Relaxed structures from a DFT study of the etch step (*GeH)(*Si)2SiH + H2O(g) → (*Si)2SiH(OH) + *GeH2 (H2O breaking the Si-Ge dimer bond) on Si0.5Ge0.5(100)-(2×1), with one H on each dimer atom

They can include metastable forms, forms that only their symmetry keeps from distorting, and reference structures, such as a clean host or a free molecule. Many lattices were held, and may come from another functional. Learned potentials proposed many of the starting structures, and made any amorphous part.

A slab (28 Ge, 26 H, 1 O and 28 Si atoms), relaxed in r2SCAN+rVV10 with the first 32 atoms held:
83
Lattice="11.0667 0 0 0 11.0667 0 0 0 25" pbc="T T F"
H 3.598 0.842 6.015
H 9.121 0.841 6.005
H 4.704 1.916 6.021
H 10.257 1.954 6.036
H 0.807 3.582 6.037
H 6.372 3.599 6.016
H 1.93 4.685 6.029
H 7.483 4.721 6.046
H 9.133 6.326 6.044
H 3.584 6.371 6
H 4.724 7.489 6.036
H 10.237 7.505 6.044
H 0.831 9.102 6.049
H 6.342 9.119 6.042
H 1.928 10.234 6.016
H 7.467 10.225 6.018
Ge 2.767 0 6.959
Ge 8.3 0 6.959
Si 0 2.767 6.959
Ge 5.533 2.767 6.959
Ge 2.767 5.533 6.959
Si 8.3 5.533 6.959
Si 0 8.3 6.959
Si 5.533 8.3 6.959
Si 1.383 1.383 8.343
Ge 6.917 1.383 8.343
Si 4.15 4.15 8.343
Ge 9.683 4.15 8.343
Si 1.383 6.917 8.343
Si 6.917 6.917 8.343
Ge 4.15 9.683 8.343
Ge 9.683 9.683 8.343
Si 2.723 2.806 9.675
Si 0.054 5.509 9.705
Ge 5.531 5.538 9.727
Ge 2.753 8.282 9.745
Si 8.255 8.3 9.69
Si 5.547 11.047 9.72
Ge 11.065 0.047 9.766
Ge 8.334 2.742 9.792
Ge 4.113 1.383 10.996
Ge 9.665 6.896 10.988
Si 1.366 4.121 11.137
Si 6.937 4.169 11.066
Si 1.397 9.706 11.067
Si 9.717 1.4 11.239
Ge 4.16 6.926 11.23
Ge 6.903 9.665 11.176
Ge 5.539 2.776 12.367
Si 8.278 5.546 12.368
Ge 11.051 8.323 12.366
Si 2.764 11.055 12.378
Si 0.039 2.76 12.593
Ge 2.723 5.494 12.613
Ge 8.342 11.056 12.642
Si 5.535 8.31 12.659
Si 1.449 1.278 13.849
Ge 6.83 1.436 13.941
Ge 4.228 4.087 13.944
Ge 9.632 4.238 13.865
Si 6.992 6.843 13.856
Ge 1.289 6.989 13.933
Si 9.787 9.612 13.919
Si 4.073 9.772 13.863
Si 4.993 0.46 15.121
Ge 3.262 2.192 15.147
Si 6.064 5.084 15.12
Si 10.53 6.051 15.146
Ge 8.805 7.787 15.134
Si 0.501 10.583 15.104
Ge 7.772 3.324 15.172
Ge 2.258 8.871 15.15
H 5.365 0.058 16.513
H 5.714 5.494 16.513
H 10.873 5.65 16.542
H 0.108 10.989 16.481
H 2.851 2.589 16.589
H 8.177 2.982 16.625
H 8.385 8.154 16.574
H 2.659 8.479 16.58
O 2.587 11.013 17.778
H 2.623 0.905 17.87
H 3.5 10.729 17.889

A slab (28 Ge, 26 H, 1 O and 28 Si atoms), relaxed in r2SCAN+rVV10 with the first 32 atoms held:
83
Lattice="11.0667 0 0 0 11.0667 0 0 0 25" pbc="T T F"
H 3.598 0.842 6.015
H 9.121 0.841 6.005
H 4.704 1.916 6.021
H 10.257 1.954 6.036
H 0.807 3.582 6.037
H 6.372 3.599 6.016
H 1.93 4.685 6.029
H 7.483 4.721 6.046
H 9.133 6.326 6.044
H 3.584 6.371 6
H 4.724 7.489 6.036
H 10.237 7.505 6.044
H 0.831 9.102 6.049
H 6.342 9.119 6.042
H 1.928 10.234 6.016
H 7.467 10.225 6.018
Ge 2.767 0 6.959
Ge 8.3 0 6.959
Si 0 2.767 6.959
Ge 5.533 2.767 6.959
Ge 2.767 5.533 6.959
Si 8.3 5.533 6.959
Si 0 8.3 6.959
Si 5.533 8.3 6.959
Si 1.383 1.383 8.343
Ge 6.917 1.383 8.343
Si 4.15 4.15 8.343
Ge 9.683 4.15 8.343
Si 1.383 6.917 8.343
Si 6.917 6.917 8.343
Ge 4.15 9.683 8.343
Ge 9.683 9.683 8.343
Si 2.731 2.786 9.676
Si 0.047 5.53 9.704
Ge 5.529 5.538 9.727
Ge 2.756 8.276 9.748
Si 8.279 8.291 9.689
Si 5.533 11.053 9.72
Ge 11.06 0.05 9.767
Ge 8.328 2.746 9.79
Ge 4.09 1.354 11.041
Ge 9.697 6.927 11.041
Si 1.364 4.122 11.091
Si 6.932 4.17 11.068
Si 1.397 9.704 11.062
Ge 6.91 9.663 11.127
Si 9.71 1.407 11.236
Ge 4.159 6.917 11.238
Ge 5.528 2.776 12.375
Si 8.282 5.55 12.368
Ge 0.033 8.372 12.448
Si 2.724 11.007 12.438
Si 0.043 2.795 12.552
Ge 2.703 5.46 12.59
Si 5.573 8.318 12.617
Ge 8.309 11.051 12.608
Si 1.415 1.321 13.829
Si 6.991 6.843 13.849
Ge 6.826 1.435 13.937
Ge 9.635 4.243 13.859
Si 9.734 9.642 13.934
Si 4.126 9.735 13.858
Ge 4.215 4.082 13.953
Ge 1.317 6.947 13.957
Si 4.994 0.449 15.123
Si 6.064 5.08 15.115
Ge 8.793 7.787 15.145
Si 10.939 0.153 15.18
Ge 3.25 2.175 15.153
Ge 7.775 3.323 15.164
Si 10.524 6.052 15.16
Ge 2.967 8.179 15.25
H 9.957 1.193 15.622
H 4.027 7.137 15.655
H 5.343 0.054 16.52
H 5.737 5.478 16.515
H 2.412 8.773 16.541
O 0.547 10.494 16.505
H 2.831 2.507 16.608
H 8.177 2.985 16.617
H 10.848 5.646 16.558
H 8.354 8.145 16.582
H 1.151 11.022 17.036

A slab (28 Ge, 26 H, 1 O and 28 Si atoms), relaxed in r2SCAN+rVV10 with the first 32 atoms held:
83
Lattice="11.0667 0 0 0 11.0667 0 0 0 25" pbc="T T F"
H 3.598 0.842 6.015
H 9.121 0.841 6.005
H 4.704 1.916 6.021
H 10.257 1.954 6.036
H 0.807 3.582 6.037
H 6.372 3.599 6.016
H 1.93 4.685 6.029
H 7.483 4.721 6.046
H 9.133 6.326 6.044
H 3.584 6.371 6
H 4.724 7.489 6.036
H 10.237 7.505 6.044
H 0.831 9.102 6.049
H 6.342 9.119 6.042
H 1.928 10.234 6.016
H 7.467 10.225 6.018
Ge 2.767 0 6.959
Ge 8.3 0 6.959
Si 0 2.767 6.959
Ge 5.533 2.767 6.959
Ge 2.767 5.533 6.959
Si 8.3 5.533 6.959
Si 0 8.3 6.959
Si 5.533 8.3 6.959
Si 1.383 1.383 8.343
Ge 6.917 1.383 8.343
Si 4.15 4.15 8.343
Ge 9.683 4.15 8.343
Si 1.383 6.917 8.343
Si 6.917 6.917 8.343
Ge 4.15 9.683 8.343
Ge 9.683 9.683 8.343
Si 2.724 2.808 9.674
Si 0.055 5.512 9.706
Ge 5.53 5.535 9.727
Ge 2.751 8.28 9.745
Si 8.258 8.3 9.689
Si 5.551 11.046 9.718
Ge 11.065 0.045 9.765
Ge 8.333 2.741 9.793
Ge 4.116 1.384 10.988
Ge 9.668 6.901 10.995
Si 1.367 4.125 11.138
Si 6.933 4.165 11.066
Si 1.396 9.704 11.066
Si 9.717 1.398 11.238
Ge 4.157 6.921 11.23
Ge 6.91 9.665 11.175
Ge 5.534 2.774 12.373
Si 8.276 5.543 12.363
Ge 11.053 8.329 12.382
Si 2.769 11.055 12.363
Si 0.041 2.759 12.583
Ge 2.724 5.492 12.627
Si 5.535 8.308 12.646
Ge 8.346 11.056 12.65
Si 1.454 1.277 13.826
Si 6.98 6.835 13.845
Si 4.079 9.771 13.842
Ge 6.826 1.433 13.943
Ge 9.632 4.232 13.855
Si 9.79 9.617 13.942
Ge 4.221 4.074 13.959
Ge 1.29 6.991 13.951
Si 4.991 0.446 15.119
Si 6.063 5.079 15.121
Si 10.519 6.045 15.143
Ge 8.791 7.777 15.121
Ge 2.272 8.883 15.146
Si 0.518 10.597 15.105
Ge 3.254 2.17 15.153
Ge 7.775 3.322 15.169
H 5.342 0.03 16.508
H 5.724 5.497 16.514
H 10.84 5.62 16.539
H 0.179 11.052 16.481
H 2.825 2.508 16.599
H 8.187 2.984 16.621
H 8.335 8.132 16.562
H 2.715 8.542 16.578
O 0.053 8.422 17.622
H 10.175 8.294 17.765
H 0.448 7.578 17.867

A slab (28 Ge, 26 H, 1 O and 28 Si atoms), relaxed in r2SCAN+rVV10 with the first 32 atoms held:
83
Lattice="11.0667 0 0 0 11.0667 0 0 0 25" pbc="T T F"
H 3.598 0.842 6.015
H 9.121 0.841 6.005
H 4.704 1.916 6.021
H 10.257 1.954 6.036
H 0.807 3.582 6.037
H 6.372 3.599 6.016
H 1.93 4.685 6.029
H 7.483 4.721 6.046
H 9.133 6.326 6.044
H 3.584 6.371 6
H 4.724 7.489 6.036
H 10.237 7.505 6.044
H 0.831 9.102 6.049
H 6.342 9.119 6.042
H 1.928 10.234 6.016
H 7.467 10.225 6.018
Ge 2.767 0 6.959
Ge 8.3 0 6.959
Si 0 2.767 6.959
Ge 5.533 2.767 6.959
Ge 2.767 5.533 6.959
Si 8.3 5.533 6.959
Si 0 8.3 6.959
Si 5.533 8.3 6.959
Si 1.383 1.383 8.343
Ge 6.917 1.383 8.343
Si 4.15 4.15 8.343
Ge 9.683 4.15 8.343
Si 1.383 6.917 8.343
Si 6.917 6.917 8.343
Ge 4.15 9.683 8.343
Ge 9.683 9.683 8.343
Si 2.723 2.805 9.674
Si 0.054 5.51 9.705
Ge 5.531 5.538 9.727
Ge 2.752 8.282 9.746
Si 8.256 8.3 9.69
Si 5.548 11.046 9.72
Ge 0 0.046 9.765
Ge 8.335 2.742 9.792
Ge 4.114 1.382 10.995
Ge 9.667 6.899 10.99
Si 1.366 4.12 11.137
Si 6.938 4.17 11.064
Si 1.398 9.706 11.067
Si 9.719 1.401 11.238
Ge 4.161 6.926 11.229
Ge 6.906 9.666 11.177
Ge 5.539 2.78 12.363
Si 8.278 5.546 12.368
Ge 11.05 8.327 12.368
Si 2.767 11.054 12.378
Si 0.039 2.76 12.594
Ge 2.722 5.494 12.611
Ge 8.346 11.059 12.643
Si 5.536 8.31 12.657
Si 1.451 1.277 13.847
Ge 6.831 1.441 13.934
Ge 4.228 4.089 13.942
Ge 9.632 4.24 13.867
Si 6.99 6.843 13.855
Ge 1.289 6.99 13.929
Si 9.789 9.615 13.925
Si 4.077 9.771 13.863
Si 4.999 0.462 15.116
Ge 3.266 2.19 15.141
Si 6.061 5.087 15.122
Si 10.529 6.056 15.145
Ge 8.801 7.79 15.133
Ge 2.263 8.866 15.148
Si 0.509 10.582 15.109
Ge 7.771 3.327 15.171
H 5.38 0.062 16.506
H 5.705 5.496 16.514
H 10.871 5.659 16.542
H 0.13 10.993 16.489
H 2.845 2.577 16.584
H 8.174 2.98 16.624
H 8.369 8.159 16.571
H 2.661 8.456 16.572
H 2.738 0.842 17.825
O 2.701 10.948 17.764
H 3.616 10.671 17.883

A slab (28 Ge, 26 H, 1 O and 28 Si atoms), relaxed in r2SCAN+rVV10 with the first 32 atoms held:
83
Lattice="11.0667 0 0 0 11.0667 0 0 0 25" pbc="T T F"
H 3.598 0.842 6.015
H 9.121 0.841 6.005
H 4.704 1.916 6.021
H 10.257 1.954 6.036
H 0.807 3.582 6.037
H 6.372 3.599 6.016
H 1.93 4.685 6.029
H 7.483 4.721 6.046
H 9.133 6.326 6.044
H 3.584 6.371 6
H 4.724 7.489 6.036
H 10.237 7.505 6.044
H 0.831 9.102 6.049
H 6.342 9.119 6.042
H 1.928 10.234 6.016
H 7.467 10.225 6.018
Ge 2.767 0 6.959
Ge 8.3 0 6.959
Si 0 2.767 6.959
Ge 5.533 2.767 6.959
Ge 2.767 5.533 6.959
Si 8.3 5.533 6.959
Si 0 8.3 6.959
Si 5.533 8.3 6.959
Si 1.383 1.383 8.343
Ge 6.917 1.383 8.343
Si 4.15 4.15 8.343
Ge 9.683 4.15 8.343
Si 1.383 6.917 8.343
Si 6.917 6.917 8.343
Ge 4.15 9.683 8.343
Ge 9.683 9.683 8.343
Si 2.73 2.788 9.675
Si 0.047 5.531 9.705
Ge 5.53 5.537 9.726
Ge 2.756 8.276 9.749
Si 8.277 8.292 9.688
Si 5.533 11.054 9.72
Ge 11.06 0.05 9.767
Ge 8.328 2.746 9.791
Ge 4.088 1.356 11.038
Ge 9.695 6.928 11.04
Si 1.365 4.124 11.092
Si 6.932 4.171 11.068
Si 1.396 9.705 11.062
Ge 6.909 9.662 11.128
Si 9.71 1.406 11.237
Ge 4.161 6.917 11.236
Ge 5.526 2.778 12.373
Si 8.281 5.551 12.368
Ge 0.03 8.373 12.447
Si 2.724 11.009 12.434
Si 0.045 2.794 12.551
Ge 2.706 5.462 12.591
Si 5.572 8.317 12.618
Ge 8.31 11.049 12.609
Si 1.416 1.32 13.829
Si 6.991 6.844 13.85
Ge 6.822 1.434 13.934
Ge 9.634 4.241 13.858
Si 9.736 9.642 13.94
Si 4.123 9.735 13.853
Ge 4.216 4.082 13.953
Ge 1.314 6.948 13.953
Si 4.993 0.446 15.12
Si 6.063 5.081 15.115
Ge 8.793 7.786 15.147
Si 10.91 0.186 15.177
Ge 3.252 2.173 15.15
Ge 7.772 3.323 15.161
Si 10.524 6.05 15.157
Ge 2.917 8.227 15.256
H 9.904 1.238 15.528
H 3.952 7.215 15.78
H 5.344 0.05 16.516
H 5.732 5.483 16.513
H 2.284 8.901 16.47
H 2.833 2.507 16.605
H 8.174 2.986 16.615
H 10.85 5.644 16.555
H 8.354 8.141 16.584
O 0.46 10.603 16.57
H 0.987 0.119 17.126

A slab (28 Ge, 26 H, 1 O and 28 Si atoms), relaxed in r2SCAN+rVV10 with the first 32 atoms held:
83
Lattice="11.0667 0 0 0 11.0667 0 0 0 25" pbc="T T F"
H 3.598 0.842 6.015
H 9.121 0.841 6.005
H 4.704 1.916 6.021
H 10.257 1.954 6.036
H 0.807 3.582 6.037
H 6.372 3.599 6.016
H 1.93 4.685 6.029
H 7.483 4.721 6.046
H 9.133 6.326 6.044
H 3.584 6.371 6
H 4.724 7.489 6.036
H 10.237 7.505 6.044
H 0.831 9.102 6.049
H 6.342 9.119 6.042
H 1.928 10.234 6.016
H 7.467 10.225 6.018
Ge 2.767 0 6.959
Ge 8.3 0 6.959
Si 0 2.767 6.959
Ge 5.533 2.767 6.959
Ge 2.767 5.533 6.959
Si 8.3 5.533 6.959
Si 0 8.3 6.959
Si 5.533 8.3 6.959
Si 1.383 1.383 8.343
Ge 6.917 1.383 8.343
Si 4.15 4.15 8.343
Ge 9.683 4.15 8.343
Si 1.383 6.917 8.343
Si 6.917 6.917 8.343
Ge 4.15 9.683 8.343
Ge 9.683 9.683 8.343
Si 2.731 2.787 9.676
Si 0.047 5.53 9.705
Ge 5.528 5.54 9.726
Ge 2.755 8.278 9.749
Si 8.278 8.292 9.689
Si 5.532 11.055 9.721
Ge 11.06 0.051 9.767
Ge 8.328 2.746 9.791
Ge 4.089 1.358 11.042
Ge 9.698 6.929 11.041
Si 1.366 4.124 11.093
Si 6.932 4.172 11.067
Si 1.397 9.707 11.062
Ge 6.911 9.666 11.128
Si 9.711 1.408 11.237
Ge 4.159 6.919 11.237
Ge 5.526 2.782 12.374
Si 8.281 5.552 12.368
Ge 0.035 8.373 12.446
Si 2.724 11.011 12.439
Si 0.045 2.795 12.554
Ge 2.708 5.459 12.592
Si 5.571 8.323 12.617
Ge 8.31 11.055 12.609
Si 1.424 1.33 13.837
Si 6.987 6.845 13.847
Ge 6.822 1.439 13.934
Ge 9.634 4.243 13.859
Si 9.743 9.647 13.932
Si 4.126 9.74 13.858
Ge 4.212 4.078 13.957
Ge 1.321 6.949 13.951
Si 4.994 0.453 15.127
Si 6.06 5.085 15.115
Ge 8.795 7.787 15.135
Si 10.93 0.187 15.178
Ge 3.25 2.178 15.17
Ge 7.771 3.329 15.164
Si 10.528 6.052 15.152
Ge 2.933 8.218 15.255
H 9.892 1.198 15.56
H 3.97 7.194 15.755
H 5.355 0.051 16.518
H 5.734 5.487 16.513
H 2.318 8.875 16.486
O 0.634 10.72 16.543
H 2.836 2.527 16.616
H 8.173 2.992 16.618
H 10.849 5.654 16.554
H 8.364 8.145 16.578
H 0.114 10.207 17.167

A slab (28 Ge, 26 H, 1 O and 28 Si atoms), relaxed in r2SCAN+rVV10 with the first 32 atoms held:
83
Lattice="11.0667 0 0 0 11.0667 0 0 0 25" pbc="T T F"
H 3.598 0.842 6.015
H 9.121 0.841 6.006
H 4.704 1.916 6.021
H 10.257 1.954 6.036
H 0.807 3.582 6.037
H 6.372 3.599 6.017
H 1.93 4.685 6.029
H 7.483 4.721 6.046
H 9.133 6.326 6.044
H 3.584 6.371 6
H 4.724 7.488 6.036
H 10.237 7.505 6.044
H 0.831 9.102 6.049
H 6.342 9.119 6.042
H 1.928 10.234 6.017
H 7.467 10.225 6.018
Ge 2.767 0 6.959
Ge 8.3 0 6.959
Si 0 2.767 6.959
Ge 5.533 2.767 6.959
Ge 2.767 5.533 6.959
Si 8.3 5.533 6.959
Si 0 8.3 6.959
Si 5.533 8.3 6.959
Si 1.383 1.383 8.343
Ge 6.917 1.383 8.343
Si 4.15 4.15 8.343
Ge 9.683 4.15 8.343
Si 1.383 6.917 8.343
Si 6.917 6.917 8.343
Ge 4.15 9.683 8.343
Ge 9.683 9.683 8.343
Si 2.73 2.787 9.675
Si 0.048 5.529 9.706
Ge 5.53 5.537 9.727
Ge 2.755 8.277 9.748
Si 8.279 8.29 9.689
Si 5.532 11.053 9.721
Ge 11.06 0.049 9.768
Ge 8.329 2.745 9.791
Ge 4.089 1.357 11.04
Ge 9.696 6.926 11.042
Si 1.364 4.119 11.093
Si 6.933 4.169 11.069
Si 1.397 9.705 11.063
Ge 6.914 9.664 11.128
Si 9.711 1.406 11.238
Ge 4.16 6.917 11.236
Ge 5.529 2.775 12.376
Si 8.283 5.548 12.371
Ge 0.028 8.375 12.447
Si 2.718 11.014 12.438
Si 0.045 2.789 12.558
Ge 2.713 5.45 12.589
Si 5.577 8.315 12.615
Ge 8.316 11.047 12.613
Si 1.412 1.316 13.847
Si 4.136 9.748 13.846
Ge 6.825 1.432 13.937
Ge 9.633 4.237 13.863
Si 6.993 6.841 13.852
Ge 1.304 6.929 13.94
Si 9.745 9.645 13.947
Ge 4.215 4.071 13.96
Si 4.993 0.453 15.13
Si 6.062 5.078 15.116
Ge 8.793 7.787 15.148
Si 10.936 0.163 15.225
Ge 3.244 2.173 15.167
Ge 7.772 3.321 15.168
Si 10.519 6.046 15.164
Ge 2.947 8.19 15.209
H 9.931 1.183 15.636
H 3.976 7.186 15.758
H 5.349 0.042 16.52
H 5.732 5.482 16.514
H 2.358 8.827 16.486
H 2.838 2.521 16.615
H 8.174 2.985 16.621
H 10.858 5.647 16.56
H 8.356 8.139 16.587
H 1.176 10.008 16.614
O 0.496 10.693 16.652
